Relaxed structures from a DFT study of a vacancy of Ga in InGaAs2 (P-4m2)

They can include metastable forms and reference structures, such as a clean host or a free molecule. Learned potentials proposed many of the starting structures, and made any amorphous part.

A periodic cell (As108Ga53In54, charge -3), relaxed in HSE06:
215
Lattice="12.459 -12.459 0 12.459 12.459 0 0 0 17.7673" pbc="T T T"
In 8.315 -8.311 -0.001
In 8.306 -4.151 0.007
In 12.459 -4.187 0.021
In 16.612 -4.187 0.021
In 4.152 -4.111 0.025
In 8.295 0.007 0
In 12.455 -0.006 0.003
In 16.615 -0.006 0.003
In 20.775 0.007 0
In 8.296 4.148 -0.001
In 12.456 4.163 0.004
In 16.615 4.163 0.004
In 8.306 8.307 0.007
In 12.459 8.348 0.025
In 12.444 -12.329 0.103
In 12.44 -8.426 0.094
In 4.168 0.13 0.103
In 4.172 4.033 0.094
As 12.477 -6.252 1.603
As 16.594 -6.252 1.603
As 8.31 -6.231 1.597
As 8.301 -2.072 1.598
As 12.459 -2.083 1.593
As 16.611 -2.083 1.593
As 20.769 -2.072 1.598
As 4.132 -2.047 1.609
As 8.325 2.078 1.597
As 12.466 2.078 1.592
As 16.604 2.078 1.592
As 20.745 2.078 1.597
As 8.302 6.228 1.597
As 12.46 6.239 1.595
As 16.611 6.239 1.595
As 12.479 10.412 1.609
As 12.629 -10.371 1.789
As 3.982 2.088 1.789
Ga 10.444 -10.385 2.859
Ga 6.168 2.074 2.859
Ga 10.405 -6.258 2.961
Ga 6.232 -6.23 2.963
Ga 6.207 -2.056 2.963
Ga 10.38 -2.084 2.962
Ga 14.535 -2.083 2.968
Ga 18.691 -2.084 2.962
Ga 10.387 2.073 2.957
Ga 14.535 2.071 2.963
Ga 18.683 2.073 2.957
Ga 6.207 6.201 2.961
Ga 10.38 6.229 2.963
Ga 14.535 6.224 2.97
Ga 10.405 10.403 2.963
Ga 14.535 -6.313 3.057
Ga 2.076 -2.01 3.071
As 14.535 -8.504 4.13
As 2.076 0.176 4.147
As 10.403 -8.329 4.321
As 6.227 -4.15 4.328
As 10.385 -4.162 4.327
As 14.535 -4.151 4.323
As 18.686 -4.162 4.327
As 6.208 0.018 4.321
As 10.377 -0.003 4.332
As 14.535 -0.001 4.331
As 18.694 -0.003 4.332
As 22.863 0.018 4.321
As 6.209 4.13 4.321
As 10.377 4.15 4.332
As 14.535 4.143 4.333
As 18.693 4.15 4.332
As 10.385 8.309 4.328
As 14.535 8.288 4.329
In 12.583 -8.298 5.82
In 16.488 -8.298 5.82
In 0.121 -0.016 5.828
In 4.032 -0.016 5.828
In 8.34 -8.306 5.904
In 8.306 -4.153 5.918
In 12.467 -4.168 5.922
In 16.604 -4.168 5.922
In 4.146 -4.142 5.926
In 8.272 0.001 5.903
In 12.453 -0.005 5.921
In 16.617 -0.005 5.921
In 20.799 0.001 5.903
In 8.272 4.153 5.904
In 12.453 4.157 5.923
In 16.618 4.157 5.923
In 8.306 8.306 5.918
In 12.465 8.317 5.926
As 12.469 -10.384 7.456
As 12.459 -6.257 7.499
As 16.612 -6.257 7.499
As 8.308 -6.233 7.516
As 4.154 -2.055 7.507
As 8.303 -2.073 7.516
As 12.457 -2.082 7.517
As 16.613 -2.082 7.517
As 20.767 -2.073 7.516
As 4.143 2.075 7.456
As 8.297 2.077 7.51
As 12.456 2.075 7.517
As 16.615 2.075 7.517
As 20.773 2.077 7.51
As 8.304 6.226 7.516
As 12.457 6.232 7.521
As 16.614 6.232 7.521
As 12.458 10.404 7.507
Ga 10.42 -10.387 8.846
Ga 2.076 2.071 8.831
Ga 6.191 2.072 8.846
Ga 6.234 -6.232 8.884
Ga 10.396 -6.24 8.873
Ga 14.535 -6.24 8.864
Ga 18.674 -6.24 8.873
Ga 2.076 -2.078 8.87
Ga 6.218 -2.077 8.877
Ga 10.379 -2.084 8.882
Ga 14.535 -2.087 8.883
Ga 18.692 -2.084 8.882
Ga 10.37 2.072 8.877
Ga 14.535 2.072 8.882
Ga 18.701 2.072 8.877
Ga 10.378 6.227 8.884
Ga 14.535 6.23 8.886
Ga 10.394 10.382 8.877
As 10.392 -8.317 10.243
As 14.535 -8.318 10.238
As 14.535 -4.163 10.249
As 2.076 0.004 10.24
As 6.22 0.004 10.244
As 22.851 0.004 10.244
As 6.22 4.142 10.243
As 6.227 -4.154 10.255
As 10.385 -4.162 10.251
As 18.686 -4.162 10.251
As 10.378 -0.004 10.251
As 14.535 -0.005 10.252
As 18.692 -0.004 10.251
As 10.378 4.148 10.253
As 14.535 4.149 10.254
As 18.692 4.148 10.253
As 10.384 8.305 10.255
As 14.535 8.307 10.254
In 8.318 -8.308 11.841
In 12.468 -8.315 11.845
In 8.307 -4.152 11.845
In 12.462 -4.166 11.849
In 16.608 -4.166 11.849
In 20.763 -4.152 11.845
In 0.009 0.01 11.847
In 4.144 0.01 11.847
In 8.294 0.003 11.841
In 12.456 -0.003 11.846
In 16.615 -0.003 11.846
In 20.776 0.003 11.841
In 4.144 4.144 11.845
In 8.293 4.151 11.841
In 12.456 4.158 11.847
In 16.615 4.158 11.847
In 4.15 -4.137 11.853
In 12.462 8.322 11.853
As 8.307 -6.23 13.438
As 12.466 -6.239 13.448
As 16.605 -6.239 13.448
As 8.303 -2.074 13.439
As 12.46 -2.081 13.439
As 16.61 -2.081 13.439
As 20.768 -2.074 13.439
As 8.303 2.077 13.44
As 12.459 2.077 13.439
As 16.611 2.077 13.439
As 20.768 2.077 13.44
As 8.305 6.229 13.438
As 12.461 6.237 13.441
As 16.61 6.237 13.441
As 12.466 -10.381 13.454
As 4.146 -2.064 13.452
As 4.146 2.078 13.454
As 12.466 10.395 13.452
Ga 10.384 -10.386 14.823
Ga 14.535 -6.272 14.845
Ga 6.23 -6.226 14.81
Ga 10.385 -6.244 14.814
Ga 6.226 -2.065 14.818
Ga 10.381 -2.084 14.808
Ga 14.535 -2.094 14.814
Ga 18.689 -2.084 14.808
Ga 22.845 -2.065 14.818
Ga 2.076 -2.037 14.85
Ga 6.228 2.073 14.823
Ga 10.379 2.073 14.807
Ga 14.535 2.074 14.81
Ga 18.691 2.073 14.807
Ga 6.227 6.215 14.814
Ga 10.382 6.233 14.81
Ga 14.535 6.242 14.817
Ga 2.076 2.075 14.86
As 10.401 -8.307 16.185
As 14.535 -8.319 16.238
As 6.225 -4.151 16.179
As 10.386 -4.158 16.176
As 14.535 -4.165 16.183
As 18.685 -4.158 16.176
As 2.076 0.013 16.242
As 6.207 -0.001 16.191
As 10.381 -0.005 16.172
As 14.535 -0.006 16.174
As 18.69 -0.005 16.172
As 22.864 -0.001 16.191
As 6.211 4.152 16.185
As 10.381 4.153 16.172
As 14.535 4.155 16.175
As 18.689 4.153 16.172
As 10.387 8.308 16.179
As 14.535 8.316 16.186
